Relaxed structures: amorphous SiO2/HfO2 with an oxide layer of 50% La and 50% Yb

Each slab has the added oxide between SiO2 below and HfO2 above. Learned potentials melted, quenched and relaxed it. DFT then relaxed only its middle, for up to 12 steps.

A slab (Hf24La4O108Si24Yb4), relaxed in r2SCAN:
164
Lattice="10.5 0 0 0 10.5 0 0 0 29" pbc="T T F"
O 6.786 10.088 5.236
O 9.535 0.22 5.441
O 4.285 0.281 5.429
O 1.712 0.873 5.364
O 4.627 8.132 5.495
O 4.343 5.45 5.743
O 7.779 2.079 5.795
O 3.583 2.873 5.788
O 2.183 6.984 5.811
Si 5.308 9.598 5.846
Si 8.001 0.454 5.974
Si 3.167 1.306 5.997
O 9.868 6.897 6.12
Si 0.483 0.132 6.176
Si 3.774 6.914 6.207
O 8.024 4.979 6.387
O 0.832 9.074 6.449
Si 4.42 4.039 6.571
Si 0.841 7.464 6.598
Si 7.532 3.424 6.719
O 5.934 3.531 6.777
Si 8.569 6.41 7.01
O 7.524 7.674 7.251
O 5.565 9.463 7.444
O 7.997 10.326 7.503
O 0.487 0.898 7.623
O 3.092 1.121 7.602
O 3.866 6.94 7.851
Si 7.041 9.083 8.005
O 8.294 2.97 8.07
O 3.903 4.361 8.085
O 1.005 6.893 8.122
O 9.058 6.115 8.52
Si 1.804 0.98 8.567
Si 3.947 5.738 8.958
Si 10.494 6.287 9.185
O 1.977 10.072 9.379
O 6.666 8.64 9.515
O 0.568 4.827 9.57
O 5.466 6.096 9.559
O 1.639 2.11 9.707
Si 8.168 2.828 9.728
O 8.841 1.373 10.066
O 2.948 5.811 10.222
Si 6.272 7.265 10.346
O 10.307 7.412 10.385
O 6.797 3.051 10.462
O 9.115 3.898 10.765
O 7.761 6.853 10.86
Si 0.18 4.24 11.044
O 8.776 9.455 11.129
Si 1.452 1.654 11.273
Si 8.968 7.851 11.275
La 1.911 9.13 11.306
Si 9.12 0.541 11.437
O 0.296 0.471 11.506
O 5.404 7.669 11.635
Si 2.541 5.51 11.778
O 2.732 0.952 11.895
O 0.782 2.987 11.855
O 0.918 5.432 11.926
O 3.218 4.217 12.437
O 2.968 6.87 12.58
O 8.518 1.229 12.75
La 7.416 3.622 12.727
O 3.786 9.216 12.717
O 5.661 5.075 12.788
O 9.308 7.535 12.796
Si 4.433 7.737 12.919
O 5.193 2.584 13.309
Si 4.578 4.082 13.388
Yb 4.291 0.688 13.462
O 9.136 4.598 14.149
Si 8.866 8.305 14.17
O 7.46 9.073 14.25
O 4.729 7.274 14.396
O 10.055 9.328 14.52
O 2.763 1.181 14.75
O 3.986 4.346 14.916
O 0.287 2.552 14.979
Si 10.332 4.098 15.121
O 1.262 4.9 15.114
Yb 2.872 6.357 15.129
O 8.895 7.126 15.302
O 4.624 9.979 15.258
La 9.147 0.797 15.359
O 6.644 4.421 15.395
O 2.038 8.194 15.578
Yb 2.339 2.965 15.72
Hf 2.738 9.992 15.902
O 6.858 0.922 16.135
Hf 8.139 5.481 16.107
Yb 6.418 9.251 16.13
O 0.812 0.053 16.468
O 9.621 4.261 16.594
Hf 5.231 4.704 16.822
La 0.009 8.145 16.915
O 3.551 5.92 17.037
O 6.484 6.431 17.014
O 8.46 9.455 17.083
O 4.455 2.868 17.295
O 1.906 2.461 17.69
O 7.127 3.313 17.832
O 3.015 10.111 17.832
Hf 6.082 1.582 17.867
O 8.82 6.459 18.008
O 9.604 1.489 18.237
O 6.032 9.988 18.203
Hf 0.924 0.702 18.341
O 1.118 6.649 18.511
O 5.111 5.142 18.878
O 10.374 9.523 18.924
Hf 6.659 6.514 19.016
Hf 8.418 9.95 19.021
Hf 3.259 6.446 19.064
O 4.986 7.739 19.064
Hf 3.302 2.805 19.152
Hf 8.648 3.074 19.154
O 4.681 1.298 19.348
Hf 4.246 9.668 19.349
O 10.289 4.154 19.366
Hf 10.044 6.007 19.499
O 7.519 1.276 19.62
O 2.582 4.645 19.741
O 7.636 8.217 19.746
O 2.156 1.26 19.831
O 7.732 4.894 19.802
O 2.681 8.292 19.789
O 3.65 2.967 21.359
O 8.901 2.963 21.355
O 3.65 6.466 21.357
O 8.899 6.462 21.355
O 3.65 9.964 21.358
O 8.899 9.962 21.356
O 1.121 2.963 21.554
O 6.372 2.962 21.552
O 1.122 6.465 21.552
O 6.371 6.462 21.551
O 1.122 9.965 21.553
O 6.37 9.963 21.551
Hf 2.234 1.214 21.842
Hf 7.484 1.213 21.838
Hf 2.235 4.716 21.842
Hf 7.485 4.713 21.838
Hf 2.236 8.215 21.84
Hf 7.484 8.213 21.838
Hf 4.899 2.963 22.943
Hf 10.147 2.962 22.941
Hf 4.898 6.462 22.942
Hf 10.147 6.462 22.941
Hf 4.898 9.962 22.942
Hf 10.148 9.962 22.942
O 3.6 1.216 23.316
O 8.85 1.216 23.313
O 3.6 4.719 23.317
O 8.85 4.714 23.314
O 3.601 8.216 23.317
O 8.85 8.213 23.313
O 0.792 1.212 23.365
O 6.043 1.212 23.364
O 0.791 4.713 23.363
O 6.043 4.712 23.363
O 0.792 8.213 23.365
O 6.044 8.212 23.361

A slab (Hf24La4O108Si24Yb4), relaxed in r2SCAN:
164
Lattice="10.5 0 0 0 10.5 0 0 0 29" pbc="T T F"
O 10.209 9.089 5.217
O 7.659 10.104 5.207
O 9.969 1.146 5.305
O 5.818 1.536 5.322
O 5.078 9.391 5.282
O 4.571 6.675 5.398
O 2.568 8.235 5.417
O 1.618 2.688 5.568
Si 9.177 10.267 5.738
Si 6.171 0 5.783
O 4.926 4.071 5.769
O 2.42 5.132 5.809
Si 4.148 8.184 5.872
Si 1.2 8.951 5.931
O 1.77 10.483 5.943
O 7.561 3.459 5.957
Si 0.911 1.338 6.074
Si 6.017 2.934 6.161
Si 4.015 5.354 6.186
Si 1.333 4.062 6.402
O 10.188 4.301 6.409
Si 8.727 3.839 7.046
O 0.701 8.116 7.236
O 6.209 0.022 7.413
O 9.097 10.41 7.378
O 4.386 8.223 7.494
O 0.667 1.459 7.673
O 5.759 2.565 7.732
O 4.184 5.686 7.795
O 1.819 3.884 7.924
O 8.077 5.046 7.907
O 8.884 2.545 8.019
Si 9.695 1.157 8.264
Si 5.887 1.155 8.523
Si 4.749 7.035 8.555
O 8.586 7.931 8.555
Si 7.879 6.43 8.785
O 6.361 6.863 8.765
Si 0.97 7.788 8.77
O 1.447 6.279 8.936
O 2.206 8.937 9.017
O 4.533 0.233 9.186
Si 1.459 4.687 9.315
O 9.605 0.191 9.612
O 6.988 1.297 9.666
Si 9.131 9.067 9.675
Si 3.626 9.414 9.718
O 10.468 4.436 9.922
O 4.326 7.889 9.881
O 0.019 8.246 10.015
O 8.317 5.929 10.261
O 2.569 4.309 10.387
O 8.469 3.198 10.883
Si 9.179 4.651 10.909
O 8.221 8.973 11.001
Si 7.268 2.111 11.069
O 5.931 2.962 11.318
O 3.201 9.805 11.259
O 2.887 1.902 11.396
O 5.842 5.654 11.735
Si 2.631 3.461 11.802
O 7.754 0.942 12.082
Si 3.293 0.613 12.281
Si 5.514 4.196 12.337
O 9.271 5.313 12.378
Yb 7.304 6.952 12.373
Si 7.913 9.863 12.452
O 1.27 3.605 12.602
O 3.914 4.024 12.614
La 1.022 8.831 12.792
O 4.775 0.803 12.904
O 6.686 8.98 12.937
O 2.216 0.223 13.427
O 9.248 9.565 13.354
O 1.416 6.752 13.527
O 6.388 3.949 13.665
Yb 0.337 4.973 13.82
O 7.184 6.761 14.423
Si 5.045 0.988 14.512
O 6.571 1.324 14.878
O 4.015 2.164 15.025
O 1.005 8.813 15.111
Hf 6.754 5.083 15.27
O 4.56 10.119 15.268
O 2.022 4.878 15.402
O 10.061 6.256 15.503
O 8.448 3.706 15.64
O 4.863 5.457 15.594
Hf 1.565 6.907 15.661
La 9.315 9.055 15.939
La 2.407 0.316 16.078
Hf 3.652 3.893 16.078
La 5.417 8.104 16.157
Hf 7.449 2.183 16.422
O 3.146 7.66 16.622
O 8.243 0.459 16.936
O 5.754 3.136 17.019
O 2.378 2.575 17.065
O 7.332 5.778 17.085
Yb 9.398 5.031 17.156
O 0.435 10.432 17.189
O 7.546 8.405 17.397
O 0.937 6.638 17.654
O 3.601 4.671 18.043
O 5.705 10.277 18.075
O 0.17 3.602 18.268
O 5.141 7.188 18.331
O 7.982 3.129 18.386
O 2.822 10.376 18.549
Yb 3.128 6.716 18.605
Hf 7.708 10.071 18.731
Hf 7.016 6.812 18.833
Hf 2.217 3.367 18.856
O 9.656 8.828 18.928
Hf 5.91 3.294 19.066
O 8.982 5.982 19.067
Hf 0.716 10.28 19.103
O 9.307 0.852 19.349
O 4.071 2.289 19.28
Hf 4.504 0.349 19.448
Hf 0.059 7.09 19.367
Hf 9.558 2.742 19.591
O 6.552 1.476 19.809
O 1.223 1.735 19.814
O 6.496 5.04 19.8
O 1.658 5.232 19.819
O 1.597 8.445 19.811
O 6.993 8.583 19.891
O 0.116 3.337 21.427
O 5.366 3.339 21.431
O 0.121 6.84 21.43
O 5.369 6.837 21.43
O 0.119 10.341 21.43
O 5.369 10.34 21.431
O 2.644 3.339 21.629
O 7.895 3.338 21.626
O 2.648 6.837 21.628
O 7.897 6.838 21.625
O 2.647 10.339 21.628
O 7.896 10.338 21.634
Hf 1.533 1.587 21.913
Hf 6.784 1.588 21.916
Hf 1.534 5.088 21.914
Hf 6.783 5.088 21.913
Hf 1.536 8.588 21.913
Hf 6.785 8.588 21.915
Hf 4.119 3.338 23.018
Hf 9.371 3.337 23.014
Hf 4.121 6.836 23.017
Hf 9.37 6.837 23.015
Hf 4.121 10.338 23.016
Hf 9.373 10.337 23.018
O 0.169 1.589 23.387
O 2.976 1.588 23.44
O 5.417 1.59 23.389
O 8.227 1.59 23.442
O 0.166 5.088 23.384
O 2.975 5.088 23.442
O 5.417 5.087 23.387
O 8.225 5.088 23.438
O 0.168 8.589 23.386
O 2.977 8.589 23.439
O 5.418 8.586 23.388
O 8.227 8.585 23.441

A slab (Hf24La4O108Si24Yb4), relaxed in r2SCAN:
164
Lattice="10.5 0 0 0 10.5 0 0 0 30" pbc="T T F"
O 7.376 3.233 5.297
O 6.539 0.26 5.705
Si 7.037 1.801 6.082
O 9.09 5.178 6.197
Si 7.638 4.477 6.338
O 6.461 5.6 6.251
O 8.537 1.467 6.61
O 4.227 7.091 6.711
O 10.352 9.984 6.666
O 5.668 2.308 6.822
O 6.605 8.215 6.769
O 0.634 2.072 6.89
O 10.481 7.232 6.925
Si 6.073 9.755 6.921
Si 5.798 6.813 7.08
O 4.453 9.65 7.058
Si 9.944 0.983 7.196
O 2.06 8.692 7.192
O 3.15 3.108 7.287
O 0.946 4.693 7.298
Si 10.15 5.696 7.322
Si 0.469 8.68 7.442
Si 3.575 8.362 7.528
Si 1.544 3.213 7.628
O 7.687 3.846 7.836
Si 4.573 2.698 7.948
O 6.627 10.364 8.337
O 5.784 6.479 8.687
O 9.738 0.863 8.797
O 9.519 5.755 8.815
O 4.537 1.378 8.903
O 5.279 3.87 8.862
O 0.088 8.867 9.024
O 3.736 7.984 9.117
O 1.504 2.949 9.215
Si 6.876 3.673 9.22
Si 5.978 0.838 9.469
O 7 2.105 9.682
Si 10.435 10.3 9.812
Si 4.727 6.926 9.871
O 1.287 0.522 10.335
O 7.563 4.706 10.254
Si 8.969 5.563 10.344
Si 1.641 2.124 10.589
O 3.989 5.747 10.707
O 8.778 7.133 10.77
O 5.47 0.425 10.975
O 3.22 2.272 10.981
O 5.549 7.749 10.988
O 9.475 9.851 11.038
O 9.772 4.864 11.581
O 0.607 2.671 11.673
Si 9.034 8.44 11.7
Si 4.346 1.472 11.796
O 2.001 4.625 12.031
Si 3.237 5.647 12.187
O 7.515 8.74 12.226
Si 6.327 7.57 12.367
O 2.672 7.154 12.489
O 5.451 2.425 12.561
Si 0.52 4.161 12.595
O 3.58 0.486 12.796
O 6.862 6.099 12.756
O 9.938 8.035 12.954
La 6.484 0.276 13.43
O 4.148 5.133 13.431
O 0.358 5.685 13.635
O 5.561 8.232 13.645
Yb 8.762 6.045 13.803
Hf 1.302 7.525 13.795
Yb 5.947 4.119 13.896
O 0.25 3.227 13.98
O 8.086 4.134 14.362
La 2.281 0.986 14.602
O 8.278 0.961 14.65
O 1.384 9.431 14.721
O 4.926 1.163 14.909
O 7.859 7.713 14.904
Hf 9.22 2.59 15.234
Si 6.259 7.885 15.159
O 2.038 6.95 15.483
O 5.515 6.614 15.717
O 6.038 9.436 15.72
O 5.559 3.76 16.004
Si 5.085 0.229 16.216
O 0.194 1.636 16.273
La 3.694 5.573 16.364
O 3.558 10.332 16.546
La 8.639 9.559 16.626
Yb 1.933 8.845 16.79
O 8.265 2.953 17.005
O 6.165 0.951 17.186
O 10.471 8.081 17.421
O 7.336 8.001 17.506
Hf 6.383 2.903 17.589
O 3.327 7.501 17.608
Yb 0.1 1.66 18.405
O 4.465 3.934 18.47
O 1.408 10.46 18.505
O 8.872 0.35 18.59
O 2.04 2.768 18.891
O 1.621 5.705 18.946
O 8.694 5.851 18.906
O 4.691 1.519 19.113
Hf 10.396 7.037 19.099
O 5.214 6.456 19.233
Si 3.62 2.716 19.263
Hf 7.116 7.337 19.255
Hf 3.229 7.246 19.512
O 6.876 3.704 19.577
O 10.218 3.369 19.956
O 1.38 8.094 20.02
O 8.975 8.223 19.964
O 3.749 9.056 20.037
O 6.565 9.109 19.99
Hf 1.506 4.369 20.423
Hf 8.621 4.537 20.4
Hf 5.215 4.801 20.387
Hf 1.76 10.031 20.388
Hf 8.498 10.137 20.386
Hf 5.127 10.498 20.445
O 3.538 3.456 20.722
O 10.416 0.44 20.858
O 10.396 5.744 20.932
O 3.263 0.759 21.025
O 6.933 0.852 20.981
O 3.382 5.875 20.98
O 6.969 5.865 20.976
O 1.642 4.694 22.576
O 5.136 4.695 22.574
O 8.639 4.699 22.57
O 1.637 9.945 22.572
O 5.145 9.947 22.57
O 8.636 9.947 22.573
O 1.638 1.97 22.772
O 5.142 1.97 22.766
O 8.64 1.975 22.757
O 1.642 7.22 22.768
O 5.139 7.222 22.764
O 8.639 7.223 22.765
Hf 3.389 0.858 23.055
Hf 6.891 0.855 23.055
Hf 10.387 0.857 23.056
Hf 3.39 6.105 23.06
Hf 6.888 6.107 23.055
Hf 10.389 6.109 23.055
Hf 1.639 3.443 24.16
Hf 5.141 3.44 24.157
Hf 8.639 3.442 24.151
Hf 1.639 8.691 24.155
Hf 5.141 8.691 24.155
Hf 8.638 8.692 24.156
O 3.389 4.733 24.534
O 6.888 4.732 24.525
O 10.388 4.735 24.527
O 3.389 9.985 24.524
O 6.889 9.984 24.531
O 10.384 9.985 24.528
O 3.391 2.292 24.583
O 6.894 2.29 24.58
O 10.384 2.294 24.583
O 3.391 7.544 24.583
O 6.888 7.541 24.582
O 10.389 7.543 24.581

A slab (Hf24La4O108Si24Yb4), relaxed in r2SCAN:
164
Lattice="10.5 0 0 0 10.5 0 0 0 29" pbc="T T F"
O 6.931 1.698 5.043
O 6.355 4.455 5.272
O 7.755 9.486 5.267
O 8.863 3.273 5.392
O 6.727 7.056 5.542
O 9.401 7.14 5.63
Si 7.271 3.165 5.687
Si 6.895 0.259 5.844
O 5.298 10.439 5.847
O 0.881 2.665 5.88
Si 8.002 7.991 5.929
O 4.234 6.1 5.957
Si 5.842 5.8 6.088
O 1.516 6.285 6.096
O 3.029 1.208 6.465
Si 10.006 3.238 6.529
O 3.01 3.944 6.487
Si 10.464 6.344 6.636
Si 2.876 5.554 6.681
Si 2.219 2.569 6.799
Si 4.367 0.51 7.05
O 10.113 4.796 6.975
O 7.133 3.147 7.3
O 7.339 0.576 7.403
O 8.03 8.326 7.513
O 6.109 5.636 7.675
O 9.803 2.257 7.848
O 5.075 1.674 7.953
O 4.183 9.731 8.012
O 10.271 7.116 8.06
Si 6.678 1.872 8.17
O 2.779 5.827 8.28
O 1.797 2.549 8.379
Si 8.895 7.682 8.718
Si 0.345 2.474 9.078
Si 6.459 5.704 9.255
O 7.896 6.467 9.363
O 7.347 1.941 9.561
Si 3.483 6.528 9.624
Si 3.747 9.63 9.568
O 3.254 8.11 9.743
O 2.421 0.028 9.821
O 5.102 6.398 9.805
O 8.97 8.744 9.885
O 0.126 1.177 10.044
O 10.37 3.671 10.081
O 6.532 4.376 10.31
O 4.913 10.259 10.515
Si 1.186 0.182 10.834
O 2.808 5.86 10.927
Yb 8.576 2.03 11.145
O 4.094 3.62 11.24
O 0.483 9.298 11.258
Si 9.362 9.238 11.367
Si 5.69 3.534 11.467
Si 10.491 4.373 11.637
O 6.232 1.972 11.705
O 8.822 0.174 11.77
O 10.069 5.896 11.803
Si 5.42 0.482 11.894
Si 2.993 4.632 11.955
O 1.516 4.002 12.126
O 1.569 0.976 12.197
O 9.325 3.555 12.443
O 8.649 8.368 12.551
O 4.144 1.109 12.675
O 6.314 9.893 12.661
O 6.055 4.243 12.902
O 2.986 9.318 13.124
Si 2.755 0.385 13.158
La 8.184 5.865 13.225
O 3.636 5.018 13.402
Si 7.526 9.197 13.565
Si 5.011 4.58 14.233
O 7.018 7.807 14.227
O 8.103 10.303 14.562
O 2.383 0.85 14.675
O 5.806 5.751 14.953
O 4.731 3.324 15.184
O 8.704 5.76 15.427
La 3.573 8.942 15.361
O 5.059 0.561 15.505
La 0.249 1.271 15.936
O 8.776 2.258 15.873
Yb 7.052 0.959 16.028
Hf 3.612 1.842 16.086
O 1.475 8.43 16.06
O 1.893 2.993 16.229
Hf 6.99 7.001 16.204
Yb 10.424 7.027 16.24
O 8.676 8.212 16.44
O 5.533 8.352 16.403
O 3.011 0.256 17.408
La 8.745 3.975 17.428
O 0.38 5.302 17.557
O 6.704 5.383 17.627
O 6.704 2.535 17.813
O 10.323 10.419 17.848
O 7.122 10.356 17.871
O 0.136 2.568 18.035
O 3.762 2.624 17.998
O 3.581 5.125 17.98
Hf 1.821 3.894 18.126
O 3.592 8.036 18.142
O 7.069 7.804 18.247
O 10.459 7.807 18.208
Yb 1.705 9.139 18.23
Hf 5.269 4.016 18.399
Hf 5.386 8.99 18.353
Hf 8.781 9.077 18.384
O 5.115 0.169 19.456
Hf 3.383 1.255 19.524
Hf 7.027 1.339 19.509
O 8.82 5.373 19.456
Hf 3.482 6.529 19.546
Hf 10.412 1.253 19.55
Hf 0.084 6.383 19.605
Hf 7.105 6.383 19.643
O 1.776 5.312 19.72
O 8.718 0.079 19.802
O 1.713 0.17 19.76
O 8.681 2.565 19.915
O 1.883 2.706 19.915
O 5.323 5.356 19.865
O 5.335 2.676 20.018
O 1.791 7.801 20.025
O 5.302 7.867 20.03
O 8.763 7.856 20.063
O 0.028 1.468 21.648
O 7.032 1.475 21.65
O 0.033 6.718 21.646
O 3.524 6.723 21.648
O 7.03 6.725 21.646
O 3.53 1.474 21.651
O 0.029 3.994 21.842
O 3.53 3.999 21.839
O 7.029 4.001 21.837
O 0.031 9.246 21.839
O 3.53 9.249 21.84
O 7.029 9.251 21.837
Hf 1.78 2.881 22.131
Hf 5.279 2.884 22.131
Hf 8.778 2.881 22.133
Hf 1.779 8.129 22.132
Hf 5.278 8.135 22.129
Hf 8.779 8.133 22.127
Hf 0.03 0.215 23.231
Hf 3.53 0.216 23.232
Hf 7.03 0.217 23.231
Hf 0.03 5.466 23.231
Hf 3.529 5.467 23.23
Hf 7.03 5.468 23.227
O 1.777 1.506 23.603
O 5.28 1.509 23.602
O 8.78 1.508 23.607
O 1.777 6.757 23.607
O 5.278 6.759 23.598
O 8.779 6.76 23.599
O 1.781 4.316 23.657
O 5.28 4.318 23.657
O 8.777 4.319 23.657
O 1.78 9.565 23.659
O 5.281 9.567 23.658
O 8.778 9.567 23.654

A slab (Hf24La4O108Si24Yb4), relaxed in r2SCAN:
164
Lattice="10.5 0 0 0 10.5 0 0 0 30" pbc="T T F"
O 0.493 5.216 5.428
O 2.573 7.153 5.616
O 10.473 7.84 5.871
O 10.097 2.412 6.031
Si 1.056 6.641 6.053
O 5.292 7.533 6.135
O 3.752 9.564 6.168
O 7.954 8.522 6.281
Si 0.107 3.94 6.42
O 7.368 5.939 6.496
Si 3.743 7.962 6.468
O 5.491 1.182 6.634
Si 6.806 7.455 6.751
Si 9.496 8.738 6.823
O 10.063 10.273 6.758
O 2.925 1.389 6.907
Si 4.159 0.345 7.06
Si 9.605 1.288 7.14
O 1.523 3.655 7.124
O 8.011 1.134 7.168
O 6.892 3.44 7.288
O 9.396 4.462 7.358
Si 7.82 4.749 7.521
Si 6.64 1.864 7.565
O 1.114 6.364 7.645
Si 2.595 2.684 7.797
O 3.295 7.754 8.032
O 3.906 3.559 8.117
O 6.683 7.696 8.363
O 9.544 8.254 8.384
O 10.08 1.79 8.634
O 5.128 5.672 8.585
O 4.412 10.347 8.596
Si 2.109 6.927 8.777
O 7.615 5.301 9.039
O 6.284 1.548 9.131
O 2.072 2.208 9.234
Si 4.027 4.717 9.238
Si 6.416 6.373 9.247
O 2.693 5.601 9.479
O 0.683 10.199 9.551
Si 0.723 1.35 9.709
Si 10.475 8.74 9.654
Si 5.284 0.483 9.816
O 1.26 7.754 9.858
O 6.123 6.816 10.736
O 6.114 9.879 10.691
O 4.426 4.337 10.778
O 4.388 1.291 10.89
O 9.48 8.515 10.895
O 0.359 1.683 11.218
Si 6.337 6.856 12.318
Si 6.407 9.745 12.289
Si 4.296 4.537 12.407
Si 8.958 8.304 12.413
Si 4.504 1.419 12.499
O 7.942 7.021 12.575
O 8.016 9.681 12.623
O 5.752 8.329 12.826
O 5.582 5.535 12.9
O 5.865 0.608 13
O 4.533 2.975 12.954
O 3.328 0.483 13.084
O 2.963 5.126 13.083
La 9.938 1.322 13.184
O 10.2 8.285 13.394
O 8.585 3.106 13.621
La 1.236 6.671 13.947
O 2.641 8.45 14.085
O 0.569 3.407 14.195
Si 2.834 10.033 14.316
Si 9.581 3.992 14.516
O 1.427 0.339 14.63
O 9.613 5.628 14.62
O 3.829 10.107 15.58
O 9.712 0.719 15.684
La 2.448 3.91 15.731
O 4.291 2.714 15.949
O 4.178 5.614 15.983
Si 0.779 0.532 16.142
O 9.209 3.722 16.112
Yb 5.757 4.242 16.359
La 4.415 7.798 16.45
Yb 5.204 0.898 16.574
O 1.112 5.876 16.648
O 1.309 1.952 16.8
Yb 9.366 5.682 16.819
O 7.118 5.813 16.944
O 6.774 2.343 16.968
O 6.116 9.456 17.005
O 1.084 9.704 16.98
Yb 8.858 1.92 17.126
O 2.75 7.674 18.419
O 2.57 4.083 18.474
O 10.205 1.156 18.62
O 5.373 4.2 18.59
O 10.496 4.325 18.569
O 7.693 0.667 18.735
O 5.074 0.968 18.69
O 7.914 4.062 18.749
O 0.13 7.537 18.663
O 5.387 7.524 18.686
O 7.935 7.654 18.669
Hf 1.457 5.878 18.757
O 2.334 0.598 18.901
Hf 1.464 9.224 18.896
Hf 6.72 9.286 18.913
Hf 1.402 2.397 18.951
Hf 6.778 5.911 18.982
Hf 6.628 2.449 19.15
Hf 4.003 4.169 20.152
Hf 9.332 4.167 20.249
Hf 4.056 7.605 20.204
Hf 9.327 7.659 20.208
Hf 3.878 0.634 20.254
Hf 9.18 0.654 20.264
O 2.921 5.903 20.253
O 2.905 2.467 20.404
O 8.214 5.916 20.432
O 2.926 9.274 20.408
O 8.194 9.383 20.436
O 8.143 2.395 20.545
O 5.439 9.439 20.547
O 0.203 9.47 20.527
O 0.253 5.889 20.628
O 0.233 2.524 20.661
O 5.393 2.52 20.707
O 5.446 5.879 20.655
O 4.309 0.686 22.31
O 9.56 0.683 22.306
O 4.309 4.189 22.312
O 9.561 4.184 22.302
O 4.309 7.685 22.313
O 9.558 7.683 22.303
O 1.589 0.682 22.51
O 6.839 0.682 22.496
O 1.59 4.181 22.506
O 6.84 4.182 22.498
O 1.589 7.684 22.508
O 6.836 7.68 22.504
Hf 0.476 2.432 22.791
Hf 5.724 2.431 22.788
Hf 0.477 5.932 22.788
Hf 5.722 5.93 22.795
Hf 0.476 9.431 22.791
Hf 5.724 9.432 22.79
Hf 3.063 0.682 23.898
Hf 8.31 0.68 23.888
Hf 3.062 4.182 23.899
Hf 8.312 4.179 23.887
Hf 3.062 7.682 23.9
Hf 8.313 7.678 23.889
O 1.917 2.432 24.323
O 4.359 2.435 24.264
O 7.166 2.429 24.311
O 9.607 2.434 24.262
O 1.916 5.933 24.319
O 4.359 5.933 24.274
O 7.167 5.928 24.317
O 9.608 5.929 24.259
O 1.918 9.433 24.323
O 4.361 9.434 24.268
O 7.167 9.433 24.312
O 9.608 9.428 24.262

A slab (Hf24La4O108Si24Yb4), relaxed in r2SCAN:
164
Lattice="10.5 0 0 0 10.5 0 0 0 29" pbc="T T F"
O 1.396 0.926 5.095
O 4.021 1.155 5.137
O 2.792 8.955 5.142
O 6.609 2.054 5.29
O 0.823 3.657 5.4
O 9.337 1.757 5.542
Si 2.76 0.124 5.555
O 4.261 6.503 5.592
O 4.731 3.863 5.665
Si 0.438 2.083 5.785
Si 5.057 2.26 5.823
O 1.676 6.366 5.989
Si 2.963 7.455 5.973
O 9.622 5.495 6.202
Si 7.914 2.068 6.295
Si 0.707 5.04 6.339
Si 5.08 5.308 6.39
O 6.716 5.609 6.403
O 8.079 3.522 7
Si 8.201 5.135 6.972
O 2.84 0.066 7.174
O 0.707 1.94 7.367
O 5.08 1.998 7.436
O 3.342 8.028 7.45
O 7.493 1.018 7.486
O 5.368 9.921 7.749
O 1.086 4.467 7.851
O 4.499 5.243 7.919
Si 3.788 9.513 7.943
Si 6.01 0.874 8.165
O 8.447 5.785 8.429
Si 0.792 3.009 8.57
O 1.957 2.164 9.342
O 6.434 4.58 9.528
Si 4.852 4.915 9.467
O 3.33 10.1 9.487
O 10.101 3.2 9.596
O 6.304 0.788 9.79
Si 7.658 5.62 9.809
O 4.05 3.619 9.985
Si 2.237 0.754 10.072
O 7.054 7.066 10.219
O 4.586 6.196 10.446
O 8.872 10.3 10.579
O 0.951 0.023 10.651
Si 7.637 0.82 10.876
O 8.083 2.351 10.903
O 8.631 4.941 10.88
Si 9.279 3.45 10.985
Si 5.75 7.063 11.23
O 3.122 1.401 11.307
Si 3.695 2.994 11.443
Si 10.185 9.938 11.534
O 5.286 8.516 11.643
O 0.013 8.339 11.695
Yb 4.862 0.074 11.838
O 2.664 4.03 12.125
O 6.919 0.337 12.236
O 4.992 2.598 12.287
O 10.082 3.374 12.334
O 6.352 6.125 12.446
O 1.15 6.173 12.856
O 9.97 0.033 13.004
Si 0.037 7.398 13.041
O 9.018 6.752 13.08
Si 2.347 5.138 13.299
Si 7.547 6.258 13.585
O 3.747 5.658 13.888
O 4.638 10.264 13.855
O 7.736 4.734 14.083
La 5.483 3.788 14.264
Yb 9.844 4.081 14.264
La 7.04 9.566 14.328
O 0.314 8.217 14.389
O 1.611 4.242 14.467
O 6.88 7.311 14.623
O 0.786 1.875 14.826
Yb 0.313 10.297 14.98
O 6.183 1.614 15.249
O 3.428 2.401 15.27
Si 1.875 2.882 15.401
Hf 4.179 0.489 15.639
O 10.06 5.842 15.732
O 8.989 2.99 15.843
La 4.416 6.954 15.9
O 2.41 10.147 15.893
O 8.79 10.405 15.96
O 2.155 6.929 16.052
O 5.617 9.595 16.233
O 5.406 4.855 16.265
Hf 7.73 1.648 16.399
Si 0.613 6.85 16.455
O 1.43 3.437 16.872
O 0.106 8.259 17.221
La 9.162 4.507 17.685
O 7.153 3.013 17.82
O 4.101 0.539 17.894
O 0.328 0.319 17.998
O 0.734 5.88 17.951
O 4.068 8.379 17.989
O 7.426 8.461 18.046
Yb 2.245 9.641 18.04
O 7.472 0.492 18.109
O 7.273 5.747 18.083
O 3.89 5.769 18.112
O 3.966 3.235 18.157
Hf 9.129 9.582 18.178
Hf 5.65 4.434 18.283
Hf 5.709 9.556 18.347
Hf 2.351 4.397 18.371
O 9.313 2.724 19.316
Hf 0.409 1.517 19.62
Hf 3.957 1.751 19.556
Hf 7.426 1.841 19.638
O 1.95 2.848 19.591
Hf 7.452 7.016 19.581
Hf 3.913 7.088 19.622
O 2.058 8.089 19.567
O 9.326 8.162 19.616
Hf 0.421 6.946 19.678
O 5.724 2.893 19.858
O 5.698 8.135 19.855
O 9.158 0.263 20.036
O 2.254 0.354 19.974
O 5.667 0.363 20.003
O 5.633 5.614 20.038
O 9.214 5.654 20.015
O 2.171 5.566 20.088
O 0.426 1.476 21.687
O 3.936 1.476 21.689
O 7.425 1.477 21.69
O 0.43 6.728 21.687
O 3.934 6.725 21.689
O 7.428 6.727 21.689
O 0.43 4.197 21.877
O 3.932 4.196 21.878
O 7.434 4.197 21.88
O 0.426 9.448 21.891
O 3.929 9.447 21.888
O 7.424 9.446 21.889
Hf 2.178 0.059 22.172
Hf 5.678 0.063 22.177
Hf 9.174 0.06 22.174
Hf 2.182 5.311 22.165
Hf 5.682 5.313 22.165
Hf 9.181 5.311 22.167
Hf 0.428 2.724 23.271
Hf 3.93 2.724 23.272
Hf 7.43 2.725 23.274
Hf 0.427 7.97 23.277
Hf 3.928 7.971 23.277
Hf 7.425 7.971 23.278
O 2.178 1.425 23.644
O 9.175 1.425 23.646
O 2.178 6.671 23.643
O 5.679 6.674 23.647
O 9.178 6.673 23.645
O 5.678 1.429 23.653
O 2.179 3.867 23.69
O 5.681 3.871 23.692
O 9.183 3.869 23.696
O 2.178 9.114 23.699
O 5.675 9.118 23.706
O 9.174 9.115 23.701
